Relaxed surfaces of La9Al2N8Ba (P4mm)

Miller indices refer to the conventional cell with roughly a = 3.8 Å, c = 29.5 Å. A slab's termination, or an adsorbate's site, needn't be the most stable one. Unless it was free, the lattice is the bulk crystal's, which may come from another functional.

A (110) slab with BaLa7N4 beyond the crystal's formula (Al8Ba5La43N36, net moment 3.6 μB), relaxed in r2SCAN:
92
Lattice="5.3326 0 0 0 29.9944 0 0 0 26.4652" pbc="T T F"
Ba 2.666 26.211 7.299
La 2.666 22.187 7.913
Al 0 24.134 7.927
La 0 4.184 8.036
La 2.666 6.875 8.014
La 0 9.438 8.033
La 2.666 11.982 8.028
La 0 14.507 8.032
La 2.666 17.07 8.042
La 0 19.576 7.996
N 0 6.412 8.097
N 2.666 9.196 8.122
N 0 11.89 8.122
N 2.666 14.552 8.127
N 0 17.274 8.125
N 2.666 19.887 8.084
N 0 4.117 10.447
N 2.666 6.6 10.428
N 0 9.306 10.428
N 2.666 11.914 10.439
N 0 14.563 10.433
N 2.666 17.171 10.441
N 0 19.869 10.435
N 2.666 22.329 10.407
Al 2.666 24.237 10.392
Ba 0 26.59 10.375
La 2.666 0.316 10.512
Al 0 2.188 10.621
La 0 6.711 10.592
La 2.666 9.362 10.612
La 0 11.949 10.602
La 2.666 14.53 10.598
La 0 17.117 10.621
La 2.666 19.772 10.597
La 2.666 4.089 10.676
La 0 22.361 10.651
La 0 0.242 13.233
Al 2.666 2.163 13.233
La 0 4.134 13.233
N 2.666 4.113 13.233
N 0 6.601 13.233
La 2.666 6.704 13.233
La 0 9.342 13.233
N 2.666 9.26 13.233
N 0 11.905 13.233
La 2.666 11.946 13.233
La 0 14.533 13.233
N 2.666 14.596 13.233
La 2.666 17.142 13.233
N 0 17.223 13.233
La 0 19.795 13.233
N 2.666 19.933 13.233
N 0 22.355 13.233
La 2.666 22.437 13.233
Al 0 24.278 13.233
Ba 2.666 26.505 13.233
Al 0 2.188 15.844
La 2.666 4.089 15.789
La 0 17.117 15.844
La 0 22.361 15.814
La 0 6.711 15.873
La 2.666 9.362 15.853
La 0 11.949 15.864
La 2.666 14.53 15.867
La 2.666 19.772 15.868
La 2.666 0.316 15.954
N 0 4.117 16.018
N 2.666 6.6 16.037
N 0 9.306 16.037
N 2.666 11.914 16.026
N 0 14.563 16.032
N 2.666 17.171 16.025
N 0 19.869 16.03
N 2.666 22.329 16.059
Al 2.666 24.237 16.073
Ba 0 26.59 16.09
N 2.666 9.196 18.343
N 0 11.89 18.343
N 2.666 14.552 18.338
N 0 17.274 18.34
La 0 4.184 18.429
N 0 6.412 18.368
La 0 9.438 18.432
La 2.666 11.982 18.437
La 0 14.507 18.434
La 2.666 17.07 18.424
N 2.666 19.887 18.381
La 2.666 6.875 18.451
La 0 19.576 18.469
Al 0 24.134 18.538
La 2.666 22.187 18.552
Ba 2.666 26.211 19.166

A (110) slab with La16N12 beyond the crystal's formula (Al6Ba3La43N36, net moment 4 μB), relaxed in r2SCAN:
88
Lattice="5.3326 0 0 0 29.9944 0 0 0 26.4652" pbc="T T F"
La 0 4.191 8.028
La 2.666 6.875 8.009
La 0 9.424 8.029
La 2.666 11.956 8.028
La 0 14.485 8.029
La 2.666 17.023 8.031
La 0 19.57 8.012
La 2.666 22.244 8.022
N 0 6.422 8.092
N 2.666 9.202 8.118
N 0 11.882 8.12
N 2.666 14.566 8.12
N 0 17.251 8.122
N 2.666 20.017 8.088
Ba 0 26.421 10.034
N 0 4.115 10.435
N 2.666 6.601 10.42
N 0 9.296 10.426
N 2.666 11.902 10.429
N 0 14.546 10.431
N 2.666 17.146 10.424
N 0 19.846 10.429
N 2.666 22.321 10.438
La 2.666 0.348 10.628
Al 0 2.19 10.614
La 0 6.707 10.59
La 2.666 9.349 10.612
La 0 11.932 10.599
La 2.666 14.51 10.6
La 0 17.097 10.614
La 2.666 19.746 10.597
La 2.666 4.093 10.664
La 0 22.349 10.674
Al 2.666 24.229 10.662
La 0 0.24 13.233
Al 2.666 2.193 13.233
La 0 4.132 13.233
N 2.666 4.135 13.233
N 0 6.588 13.233
La 2.666 6.695 13.233
La 0 9.332 13.233
N 2.666 9.258 13.233
N 0 11.89 13.233
La 2.666 11.928 13.233
La 0 14.512 13.233
N 2.666 14.556 13.233
La 2.666 17.125 13.233
N 0 17.197 13.233
La 0 19.753 13.233
N 2.666 19.807 13.233
La 2.666 22.313 13.233
N 0 22.35 13.233
Al 0 24.287 13.233
Ba 2.666 26.619 13.233
La 2.666 0.348 15.837
La 2.666 4.093 15.801
La 0 22.349 15.791
Al 2.666 24.229 15.804
Al 0 2.19 15.852
La 0 6.707 15.876
La 2.666 9.349 15.853
La 0 11.932 15.866
La 2.666 14.51 15.865
La 0 17.097 15.851
La 2.666 19.746 15.868
N 0 4.115 16.031
N 2.666 6.601 16.045
N 0 9.296 16.039
N 2.666 11.902 16.036
N 0 14.546 16.034
N 2.666 17.146 16.041
N 0 19.846 16.036
N 2.666 22.321 16.027
Ba 0 26.421 16.431
N 2.666 9.202 18.348
N 0 11.882 18.345
N 2.666 14.566 18.345
N 0 17.251 18.343
La 0 4.191 18.437
N 0 6.422 18.373
La 0 9.424 18.436
La 2.666 11.956 18.437
La 0 14.485 18.436
La 2.666 17.023 18.434
N 2.666 20.017 18.378
La 2.666 22.244 18.443
La 2.666 6.875 18.457
La 0 19.57 18.453

A (110) slab with BaLa7N6 beyond the crystal's formula (Al8Ba5La43N38, net moment 2.6 μB), relaxed in r2SCAN:
94
Lattice="5.3326 0 0 0 29.9944 0 0 0 26.4652" pbc="T T F"
Ba 2.666 26.277 7.384
Al 0 24.055 7.833
La 2.666 22.17 7.861
La 0 4.16 8.044
La 2.666 6.863 8.016
La 0 9.443 8.026
La 2.666 12.022 8.022
La 0 14.602 8.016
La 2.666 17.144 8.03
La 0 19.715 8.01
N 0 22.182 8.007
N 0 6.376 8.102
N 2.666 9.171 8.131
N 0 11.825 8.131
N 2.666 14.525 8.144
N 2.666 19.825 8.095
N 0 17.095 8.155
Al 2.666 24.264 10.349
N 2.666 6.601 10.434
N 0 9.308 10.442
N 2.666 11.933 10.442
N 2.666 22.367 10.388
Ba 0 26.612 10.428
La 2.666 0.308 10.492
N 0 4.107 10.457
N 0 14.577 10.463
N 2.666 17.203 10.453
N 0 19.877 10.48
La 0 22.39 10.54
La 0 6.712 10.592
La 2.666 9.372 10.608
La 0 11.975 10.593
La 2.666 14.569 10.593
La 0 17.17 10.597
La 2.666 19.805 10.596
Al 0 2.184 10.658
La 2.666 4.091 10.684
La 0 0.227 13.233
Al 2.666 2.157 13.233
La 0 4.145 13.233
N 2.666 4.113 13.233
N 0 6.61 13.233
La 2.666 6.714 13.233
N 2.666 9.269 13.233
La 0 9.354 13.233
N 0 11.899 13.233
La 2.666 11.962 13.233
La 0 14.578 13.233
N 2.666 14.604 13.233
N 0 17.186 13.233
La 2.666 17.174 13.233
La 0 19.852 13.233
N 2.666 19.951 13.233
N 0 22.367 13.233
La 2.666 22.45 13.233
Al 0 24.276 13.233
Ba 2.666 26.528 13.233
Al 0 2.184 15.807
La 2.666 4.091 15.781
La 0 6.712 15.874
La 2.666 9.372 15.857
La 0 11.975 15.872
La 2.666 14.569 15.872
La 0 17.17 15.868
La 2.666 19.805 15.869
La 0 22.39 15.925
La 2.666 0.308 15.973
N 0 4.107 16.008
N 2.666 6.601 16.031
N 0 9.308 16.023
N 2.666 11.933 16.023
N 0 14.577 16.003
N 2.666 17.203 16.012
N 0 19.877 15.985
Ba 0 26.612 16.037
N 2.666 22.367 16.077
Al 2.666 24.264 16.117
N 2.666 9.171 18.334
N 0 11.825 18.334
N 2.666 14.525 18.321
N 0 17.095 18.31
La 0 4.16 18.421
N 0 6.376 18.363
La 2.666 6.863 18.449
La 0 9.443 18.439
La 2.666 12.022 18.443
La 0 14.602 18.449
La 2.666 17.144 18.435
N 2.666 19.825 18.37
La 0 19.715 18.455
N 0 22.182 18.458
La 2.666 22.17 18.604
Al 0 24.055 18.632
Ba 2.666 26.277 19.081

A (110) slab with BaLa7 beyond the crystal's formula (Al8Ba5La43N32, net moment 3.9 μB), relaxed in r2SCAN:
88
Lattice="5.3326 0 0 0 29.9944 0 0 0 26.4652" pbc="T T F"
Ba 2.666 26.196 7.262
La 2.666 22.214 7.914
Al 0 24.112 7.873
La 0 19.634 8.03
La 0 4.162 8.094
La 0 9.004 8.134
La 2.666 12.218 8.068
N 2.666 14.537 8.143
La 0 14.779 8.079
N 0 17.238 8.149
La 2.666 17.205 8.092
N 2.666 19.873 8.096
N 0 6.516 8.195
La 2.666 6.613 8.187
Ba 0 26.613 10.335
N 0 9.28 10.424
N 2.666 11.946 10.408
N 0 19.908 10.436
N 2.666 22.377 10.408
Al 2.666 24.282 10.39
La 2.666 0.248 10.471
N 0 4.037 10.47
N 2.666 6.551 10.511
N 0 14.581 10.451
N 2.666 17.223 10.471
Al 0 2.1 10.59
La 2.666 19.841 10.622
La 2.666 3.968 10.687
La 0 6.609 10.71
La 2.666 9.324 10.689
La 0 11.947 10.681
La 2.666 14.612 10.662
La 0 17.213 10.676
La 0 22.425 10.651
La 0 0.174 13.233
Al 2.666 2.062 13.233
La 0 4.005 13.233
N 2.666 4.014 13.233
N 0 6.509 13.233
La 2.666 6.613 13.233
La 0 9.318 13.233
N 2.666 9.26 13.233
N 0 11.923 13.233
La 2.666 11.938 13.233
La 0 14.576 13.233
N 2.666 14.623 13.233
La 2.666 17.212 13.233
N 0 17.259 13.233
La 0 19.869 13.233
N 2.666 19.984 13.233
N 0 22.408 13.233
La 2.666 22.495 13.233
Al 0 24.33 13.233
Ba 2.666 26.541 13.233
La 2.666 3.968 15.778
La 0 6.609 15.755
La 2.666 9.324 15.776
La 0 11.947 15.784
La 2.666 14.612 15.803
La 0 17.213 15.789
La 2.666 19.841 15.843
La 0 22.425 15.814
Al 0 2.1 15.875
La 2.666 0.248 15.995
N 0 4.037 15.995
N 2.666 6.551 15.954
N 0 9.28 16.041
N 0 14.581 16.014
N 2.666 17.223 15.995
N 0 19.908 16.03
N 2.666 11.946 16.057
N 2.666 22.377 16.057
Al 2.666 24.282 16.075
Ba 0 26.613 16.131
N 0 6.516 18.27
La 2.666 6.613 18.279
La 0 9.004 18.331
N 2.666 14.537 18.322
N 0 17.238 18.316
La 0 4.162 18.371
La 2.666 12.218 18.397
La 0 14.779 18.387
La 2.666 17.205 18.373
La 0 19.634 18.435
N 2.666 19.873 18.369
La 2.666 22.214 18.552
Al 0 24.112 18.592
Ba 2.666 26.196 19.204

A (110) slab with Ba2La16N12 beyond the crystal's formula (Al6Ba5La43N36, net moment 2.3 μB), relaxed in r2SCAN:
90
Lattice="5.3326 0 0 0 29.9944 0 0 0 26.4652" pbc="T T F"
Ba 2.666 26.159 7.464
La 0 4.17 8.035
La 2.666 6.866 8.014
La 0 9.426 8.033
La 2.666 11.964 8.034
La 0 14.494 8.039
La 2.666 17.036 8.047
La 0 19.558 8.015
La 2.666 22.197 7.991
N 0 6.399 8.096
N 2.666 9.194 8.122
N 0 11.882 8.124
N 2.666 14.566 8.129
N 0 17.253 8.134
N 2.666 19.973 8.079
N 0 4.103 10.444
N 2.666 6.592 10.425
N 0 9.295 10.43
N 2.666 11.904 10.437
N 0 14.555 10.441
N 2.666 17.161 10.441
N 0 19.876 10.428
N 2.666 22.339 10.43
La 2.666 0.292 10.495
Al 2.666 24.265 10.514
Ba 0 26.662 10.5
Al 0 2.174 10.622
La 0 6.698 10.591
La 2.666 9.348 10.613
La 0 11.934 10.603
La 2.666 14.517 10.607
La 0 17.11 10.629
La 2.666 19.777 10.61
La 0 22.404 10.647
La 2.666 4.076 10.678
La 0 0.24 13.233
Al 2.666 2.147 13.233
La 0 4.121 13.233
N 2.666 4.099 13.233
N 0 6.595 13.233
La 2.666 6.691 13.233
La 0 9.326 13.233
N 2.666 9.251 13.233
N 0 11.902 13.233
La 2.666 11.93 13.233
La 0 14.517 13.233
N 2.666 14.581 13.233
La 2.666 17.14 13.233
N 0 17.234 13.233
La 0 19.799 13.233
N 2.666 19.883 13.233
N 0 22.38 13.233
La 2.666 22.393 13.233
Al 0 24.301 13.233
Ba 2.666 26.568 13.233
Al 0 2.174 15.843
La 2.666 4.076 15.787
La 0 17.11 15.837
La 0 22.404 15.818
La 0 6.698 15.874
La 2.666 9.348 15.852
La 0 11.934 15.862
La 2.666 14.517 15.859
La 2.666 19.777 15.855
La 2.666 0.292 15.97
N 0 4.103 16.021
N 2.666 6.592 16.04
N 0 9.295 16.035
N 2.666 11.904 16.028
N 0 14.555 16.024
N 2.666 17.161 16.024
N 0 19.876 16.037
N 2.666 22.339 16.035
Al 2.666 24.265 15.951
Ba 0 26.662 15.965
N 2.666 9.194 18.343
N 0 11.882 18.342
N 2.666 14.566 18.336
N 0 17.253 18.332
La 0 4.17 18.43
N 0 6.399 18.37
La 0 9.426 18.432
La 2.666 11.964 18.432
La 0 14.494 18.427
La 2.666 17.036 18.418
N 2.666 19.973 18.386
La 2.666 6.866 18.451
La 0 19.558 18.45
La 2.666 22.197 18.474
Ba 2.666 26.159 19.001

A (110) slab with BaLa9N4 beyond the crystal's formula (Al8Ba5La45N36, net moment 0.6 μB), relaxed in r2SCAN:
94
Lattice="5.3326 0 0 0 29.9944 0 0 0 26.4652" pbc="T T F"
Ba 2.666 26.506 7.54
La 0 0.312 7.96
Al 2.666 2.12 7.964
La 0 4.145 8.013
La 2.666 6.847 7.993
La 0 9.398 8.029
La 2.666 11.957 8.029
La 0 14.482 8.037
La 2.666 17.028 8.048
La 0 19.556 8.015
La 2.666 22.204 7.972
N 0 6.44 8.076
N 2.666 9.152 8.111
N 0 11.881 8.12
N 2.666 14.554 8.128
N 0 17.251 8.133
N 2.666 19.981 8.081
N 2.666 6.576 10.418
N 0 9.286 10.422
N 2.666 11.893 10.43
N 0 14.549 10.442
N 2.666 17.161 10.44
N 0 19.881 10.429
N 2.666 22.35 10.391
La 2.666 0.236 10.51
N 0 4.114 10.48
Al 2.666 24.273 10.505
Ba 0 26.612 10.519
Al 0 2.19 10.602
La 0 6.692 10.584
La 2.666 9.338 10.606
La 0 11.921 10.598
La 2.666 14.506 10.606
La 0 17.1 10.628
La 2.666 19.776 10.605
La 0 22.397 10.638
La 2.666 4.095 10.69
La 0 0.279 13.233
Al 2.666 2.163 13.233
La 0 4.098 13.233
N 2.666 4.116 13.233
N 0 6.594 13.233
La 2.666 6.706 13.233
N 2.666 9.249 13.233
La 0 9.317 13.233
N 0 11.896 13.233
La 2.666 11.918 13.233
La 0 14.505 13.233
N 2.666 14.582 13.233
La 2.666 17.131 13.233
N 0 17.226 13.233
La 0 19.795 13.233
N 2.666 19.892 13.233
N 0 22.356 13.233
La 2.666 22.391 13.233
Al 0 24.274 13.233
Ba 2.666 26.519 13.233
La 2.666 4.095 15.775
La 0 17.1 15.837
La 0 22.397 15.827
Al 0 2.19 15.863
La 0 6.692 15.882
La 2.666 9.338 15.86
La 0 11.921 15.867
La 2.666 14.506 15.859
La 2.666 19.776 15.86
Ba 0 26.612 15.946
La 2.666 0.236 15.955
N 0 4.114 15.985
N 2.666 6.576 16.047
N 0 9.286 16.043
N 2.666 11.893 16.035
N 0 14.549 16.024
N 2.666 17.161 16.025
N 0 19.881 16.036
Al 2.666 24.273 15.96
N 2.666 22.35 16.074
N 0 11.881 18.345
N 2.666 14.554 18.337
N 0 17.251 18.332
N 0 6.44 18.389
N 2.666 9.152 18.354
La 0 9.398 18.436
La 2.666 11.957 18.436
La 0 14.482 18.428
La 2.666 17.028 18.417
N 2.666 19.981 18.384
La 0 0.312 18.505
Al 2.666 2.12 18.502
La 0 4.145 18.452
La 2.666 6.847 18.472
La 0 19.556 18.45
La 2.666 22.204 18.493
Ba 2.666 26.506 18.925

A (110) slab with Al2BaLa9N4 beyond the crystal's formula (Al10Ba5La45N36, net moment 1.7 μB), relaxed in r2SCAN:
96
Lattice="5.3326 0 0 0 29.9944 0 0 0 26.4652" pbc="T T F"
Ba 2.666 26.43 7.331
Al 2.666 2.154 7.931
La 2.666 22.194 7.912
Al 0 24.154 7.94
La 0 0.383 7.967
La 0 4.15 8.02
La 2.666 6.85 7.991
La 0 9.405 8.025
La 2.666 11.973 8.021
La 0 14.493 8.029
La 2.666 17.059 8.041
La 0 19.569 7.992
N 0 6.452 8.077
N 2.666 9.152 8.11
N 0 11.889 8.117
N 2.666 14.535 8.126
N 0 17.266 8.126
N 2.666 19.885 8.084
N 2.666 6.584 10.422
N 0 9.299 10.419
N 2.666 11.9 10.431
N 0 14.553 10.433
N 2.666 17.159 10.437
N 0 19.856 10.43
N 2.666 22.319 10.395
Al 2.666 24.229 10.379
Ba 0 26.568 10.364
La 2.666 0.269 10.501
N 0 4.133 10.494
Al 0 2.211 10.622
La 0 6.706 10.583
La 2.666 9.351 10.602
La 0 11.933 10.594
La 2.666 14.517 10.597
La 0 17.107 10.619
La 2.666 19.767 10.591
La 0 22.35 10.646
La 2.666 4.111 10.69
La 0 0.283 13.233
Al 2.666 2.179 13.233
La 0 4.12 13.233
N 2.666 4.133 13.233
N 0 6.617 13.233
La 2.666 6.723 13.233
La 0 9.331 13.233
N 2.666 9.264 13.233
N 0 11.907 13.233
La 2.666 11.932 13.233
La 0 14.519 13.233
N 2.666 14.595 13.233
La 2.666 17.136 13.233
N 0 17.223 13.233
La 0 19.79 13.233
N 2.666 19.926 13.233
N 0 22.349 13.233
La 2.666 22.435 13.233
Al 0 24.267 13.233
Ba 2.666 26.491 13.233
Al 0 2.211 15.843
La 2.666 4.111 15.775
La 0 17.107 15.846
La 0 22.35 15.819
La 0 6.706 15.882
La 2.666 9.351 15.863
La 0 11.933 15.872
La 2.666 14.517 15.868
La 2.666 19.767 15.874
La 2.666 0.269 15.964
N 0 4.133 15.971
N 2.666 6.584 16.043
N 0 9.299 16.046
N 2.666 11.9 16.034
N 0 14.553 16.033
N 2.666 17.159 16.028
N 0 19.856 16.035
N 2.666 22.319 16.07
Al 2.666 24.229 16.087
Ba 0 26.568 16.102
N 0 11.889 18.348
N 2.666 14.535 18.339
N 0 17.266 18.339
La 0 4.15 18.446
N 0 6.452 18.388
N 2.666 9.152 18.355
La 0 9.405 18.44
La 2.666 11.973 18.444
La 0 14.493 18.437
La 2.666 17.059 18.424
N 2.666 19.885 18.381
La 0 0.383 18.498
Al 2.666 2.154 18.534
La 2.666 6.85 18.474
La 0 19.569 18.474
Al 0 24.154 18.525
La 2.666 22.194 18.554
Ba 2.666 26.43 19.134

A (110) slab with La16N14 beyond the crystal's formula (Al6Ba3La43N38, net moment 3.5 μB), relaxed in r2SCAN:
90
Lattice="5.3326 0 0 0 29.9944 0 0 0 26.4652" pbc="T T F"
La 2.666 22.223 7.929
La 0 4.162 8.035
La 2.666 6.86 8.016
La 0 9.428 8.027
La 2.666 12.014 8.028
La 0 14.593 8.012
La 2.666 17.13 8.025
La 0 19.749 7.96
N 0 6.379 8.102
N 2.666 9.164 8.134
N 0 11.796 8.138
N 2.666 14.526 8.146
N 2.666 19.903 8.095
N 0 22.045 8.124
N 0 17.019 8.155
Ba 0 26.482 10.091
N 0 4.101 10.445
N 2.666 6.598 10.432
N 0 9.294 10.449
N 2.666 11.927 10.439
N 2.666 17.195 10.422
N 2.666 22.38 10.419
N 0 14.558 10.48
N 0 19.849 10.527
La 0 22.375 10.464
La 2.666 0.338 10.623
Al 0 2.178 10.628
La 0 6.702 10.593
La 2.666 9.362 10.611
La 0 11.972 10.595
La 2.666 14.574 10.595
La 0 17.186 10.582
La 2.666 19.798 10.582
La 2.666 4.087 10.672
Al 2.666 24.262 10.677
La 0 0.22 13.233
Al 2.666 2.18 13.233
La 0 4.126 13.233
N 2.666 4.124 13.233
N 0 6.572 13.233
La 2.666 6.694 13.233
La 0 9.345 13.233
N 2.666 9.254 13.233
N 0 11.856 13.233
La 2.666 11.956 13.233
La 0 14.587 13.233
N 2.666 14.556 13.233
N 0 17.135 13.233
La 2.666 17.181 13.233
La 0 19.839 13.233
N 2.666 19.835 13.233
N 0 22.357 13.233
La 2.666 22.372 13.233
Al 0 24.252 13.233
Ba 2.666 26.631 13.233
La 2.666 0.338 15.842
Al 0 2.178 15.837
La 2.666 4.087 15.794
Al 2.666 24.262 15.788
La 0 6.702 15.873
La 2.666 9.362 15.855
La 0 11.972 15.87
La 2.666 14.574 15.87
La 0 17.186 15.884
N 0 19.849 15.938
La 2.666 19.798 15.883
N 0 4.101 16.021
N 2.666 6.598 16.033
N 0 9.294 16.016
N 2.666 11.927 16.026
N 0 14.558 15.986
N 2.666 17.195 16.043
La 0 22.375 16.001
N 2.666 22.38 16.046
Ba 0 26.482 16.374
N 2.666 9.164 18.331
N 0 11.796 18.327
N 2.666 14.526 18.319
N 0 17.019 18.31
N 0 22.045 18.341
La 0 4.162 18.43
N 0 6.379 18.363
La 2.666 6.86 18.45
La 0 9.428 18.438
La 2.666 12.014 18.437
La 2.666 17.13 18.44
N 2.666 19.903 18.37
La 0 14.593 18.453
La 0 19.749 18.505
La 2.666 22.223 18.536

A (110) slab with Al2BaLa9N4 beyond the crystal's formula (Al10Ba5La45N36, net moment 3.9 μB), relaxed in r2SCAN:
96
Lattice="5.3326 0 0 0 29.9944 0 0 0 26.4652" pbc="T T F"
Ba 2.666 26.352 7.254
Al 2.666 2.3 7.947
La 2.666 22.178 7.908
Al 0 24.115 7.915
La 0 0.321 7.983
La 0 4.167 7.952
La 2.666 6.568 8.017
La 2.666 12.084 8.025
La 0 14.533 8.049
La 0 19.573 7.996
N 2.666 4.217 8.065
N 0 6.573 8.117
La 0 9.388 8.058
N 0 11.867 8.132
N 2.666 14.493 8.129
La 2.666 17.092 8.055
N 0 17.256 8.127
N 2.666 19.853 8.087
Ba 0 26.566 10.338
N 0 9.303 10.405
N 2.666 11.877 10.444
N 0 14.564 10.441
N 2.666 17.162 10.439
N 0 19.863 10.431
N 2.666 22.318 10.393
Al 2.666 24.226 10.365
N 0 4.112 10.487
N 2.666 6.64 10.45
La 2.666 0.235 10.577
Al 0 2.192 10.552
La 2.666 4.049 10.611
La 0 6.675 10.582
La 0 11.936 10.6
La 2.666 14.543 10.624
La 0 17.124 10.629
La 2.666 19.774 10.599
La 0 22.357 10.646
La 2.666 9.324 10.698
La 0 0.301 13.233
Al 2.666 2.191 13.233
La 0 4.067 13.233
N 2.666 4.139 13.233
N 0 6.582 13.233
La 2.666 6.648 13.233
La 0 9.326 13.233
N 2.666 9.289 13.233
N 0 11.895 13.233
La 2.666 11.941 13.233
La 0 14.532 13.233
N 2.666 14.595 13.233
N 0 17.227 13.233
La 2.666 17.152 13.233
La 0 19.799 13.233
N 2.666 19.934 13.233
N 0 22.356 13.233
La 2.666 22.441 13.233
Al 0 24.274 13.233
Ba 2.666 26.485 13.233
La 2.666 9.324 15.767
La 2.666 14.543 15.841
La 0 17.124 15.836
La 0 22.357 15.819
La 2.666 0.235 15.888
Al 0 2.192 15.913
La 2.666 4.049 15.854
La 0 6.675 15.883
La 0 11.936 15.865
La 2.666 19.774 15.866
N 0 4.112 15.979
N 2.666 6.64 16.015
N 2.666 11.877 16.022
N 0 14.564 16.025
N 2.666 17.162 16.026
N 0 19.863 16.034
N 0 9.303 16.06
N 2.666 22.318 16.072
Al 2.666 24.226 16.1
Ba 0 26.566 16.127
N 0 6.573 18.348
N 0 11.867 18.334
N 2.666 14.493 18.336
N 0 17.256 18.338
N 2.666 4.217 18.4
La 2.666 6.568 18.448
La 0 9.388 18.407
La 2.666 12.084 18.44
La 0 14.533 18.416
La 2.666 17.092 18.411
N 2.666 19.853 18.379
La 0 0.321 18.482
Al 2.666 2.3 18.519
La 0 4.167 18.514
La 0 19.573 18.469
Al 0 24.115 18.55
La 2.666 22.178 18.557
Ba 2.666 26.352 19.211

A (110) slab with BaLa9N2 beyond the crystal's formula (Al8Ba5La45N34, net moment 0.9 μB), relaxed in r2SCAN:
92
Lattice="5.3326 0 0 0 29.9944 0 0 0 26.4652" pbc="T T F"
Ba 2.666 26.685 7.56
La 0 0.352 7.933
Al 2.666 2.144 7.914
La 0 4.142 8.013
La 2.666 6.828 7.993
La 0 9.339 8.044
La 0 14.332 8.043
La 2.666 22.266 8.01
N 0 6.47 8.077
N 2.666 9.155 8.116
N 0 11.921 8.125
La 2.666 11.887 8.054
N 2.666 14.563 8.139
La 2.666 16.972 8.093
La 0 19.729 8.124
N 2.666 20.027 8.139
N 2.666 6.559 10.414
N 0 9.267 10.42
N 2.666 11.861 10.439
N 0 14.542 10.45
N 2.666 17.128 10.426
N 0 19.863 10.435
N 2.666 22.388 10.424
La 2.666 0.244 10.486
N 0 4.107 10.478
Al 2.666 24.314 10.528
Ba 0 26.632 10.495
Al 0 2.185 10.596
La 0 6.666 10.59
La 2.666 9.299 10.617
La 0 11.876 10.63
La 2.666 14.479 10.628
La 2.666 19.797 10.629
La 0 22.463 10.647
La 2.666 4.075 10.686
La 0 17.089 10.708
La 0 0.28 13.233
Al 2.666 2.152 13.233
La 0 4.08 13.233
N 2.666 4.103 13.233
N 0 6.577 13.233
La 2.666 6.675 13.233
N 2.666 9.222 13.233
La 0 9.28 13.233
N 0 11.86 13.233
La 2.666 11.89 13.233
La 0 14.494 13.233
N 2.666 14.54 13.233
La 2.666 17.12 13.233
N 0 17.192 13.233
La 0 19.83 13.233
N 2.666 19.906 13.233
N 0 22.391 13.233
La 2.666 22.418 13.233
Al 0 24.313 13.233
Ba 2.666 26.579 13.233
La 2.666 4.075 15.779
La 2.666 9.299 15.849
La 0 11.876 15.836
La 2.666 14.479 15.837
La 0 17.089 15.757
La 2.666 19.797 15.836
La 0 22.463 15.818
Al 0 2.185 15.869
La 0 6.666 15.876
Al 2.666 24.314 15.938
La 2.666 0.244 15.979
N 0 4.107 15.987
N 0 9.267 16.046
N 2.666 11.861 16.026
N 0 14.542 16.016
N 2.666 17.128 16.039
N 0 19.863 16.03
N 2.666 22.388 16.041
Ba 0 26.632 15.971
N 2.666 6.559 16.051
N 2.666 9.155 18.349
N 0 11.921 18.34
N 2.666 14.563 18.327
La 0 19.729 18.341
N 2.666 20.027 18.326
N 0 6.47 18.389
La 0 9.339 18.421
La 2.666 11.887 18.411
La 0 14.332 18.422
La 2.666 16.972 18.373
La 0 0.352 18.532
La 0 4.142 18.453
La 2.666 6.828 18.472
La 2.666 22.266 18.455
Al 2.666 2.144 18.551
Ba 2.666 26.685 18.905

A (110) slab with BaLa9 beyond the crystal's formula (Al8Ba5La45N32, net moment 1 μB), relaxed in r2SCAN:
90
Lattice="5.3326 0 0 0 29.9944 0 0 0 26.4652" pbc="T T F"
Ba 2.666 26.655 7.508
Al 2.666 2.236 7.769
La 0 0.513 7.862
La 0 19.603 8.05
La 2.666 22.203 7.97
La 0 4.001 8.081
La 2.666 6.496 8.148
La 0 8.923 8.087
La 2.666 12.202 8.062
N 2.666 14.527 8.148
La 0 14.752 8.089
La 2.666 17.168 8.11
N 2.666 19.936 8.105
N 0 6.526 8.152
N 0 17.204 8.163
La 2.666 0.21 10.396
N 0 9.24 10.403
N 2.666 11.908 10.398
N 0 19.915 10.44
N 2.666 22.398 10.371
N 2.666 6.506 10.475
N 0 14.552 10.463
N 2.666 17.205 10.478
Al 2.666 24.32 10.469
Ba 0 26.631 10.475
Al 0 2.101 10.644
N 0 4.025 10.572
La 2.666 19.837 10.634
La 0 22.455 10.628
La 2.666 3.95 10.722
La 0 6.559 10.69
La 2.666 9.283 10.674
La 0 11.903 10.679
La 2.666 14.58 10.669
La 0 17.191 10.686
La 0 0.157 13.233
Al 2.666 2.032 13.233
La 0 3.988 13.233
N 2.666 3.998 13.233
N 0 6.551 13.233
La 2.666 6.618 13.233
N 2.666 9.245 13.233
La 0 9.267 13.233
N 0 11.897 13.233
La 2.666 11.9 13.233
La 0 14.541 13.233
N 2.666 14.595 13.233
La 2.666 17.193 13.233
N 0 17.251 13.233
La 0 19.875 13.233
N 2.666 19.958 13.233
N 0 22.41 13.233
La 2.666 22.463 13.233
Al 0 24.326 13.233
Ba 2.666 26.552 13.233
La 2.666 3.95 15.744
Al 0 2.101 15.821
La 0 6.559 15.775
La 2.666 9.283 15.791
La 0 11.903 15.787
La 2.666 14.58 15.796
La 0 17.191 15.779
La 2.666 19.837 15.831
La 0 22.455 15.837
N 0 4.025 15.894
N 2.666 6.506 15.99
N 0 14.552 16.002
N 2.666 17.205 15.987
N 0 19.915 16.025
Al 2.666 24.32 15.996
Ba 0 26.631 15.991
La 2.666 0.21 16.069
N 0 9.24 16.062
N 2.666 11.908 16.067
N 2.666 22.398 16.095
N 0 6.526 18.314
La 2.666 6.496 18.317
N 2.666 14.527 18.317
N 0 17.204 18.303
La 0 4.001 18.385
La 0 8.923 18.378
La 2.666 12.202 18.403
La 0 14.752 18.377
La 2.666 17.168 18.355
La 0 19.603 18.416
N 2.666 19.936 18.361
La 2.666 22.203 18.496
La 0 0.513 18.603
Al 2.666 2.236 18.696
Ba 2.666 26.655 18.957
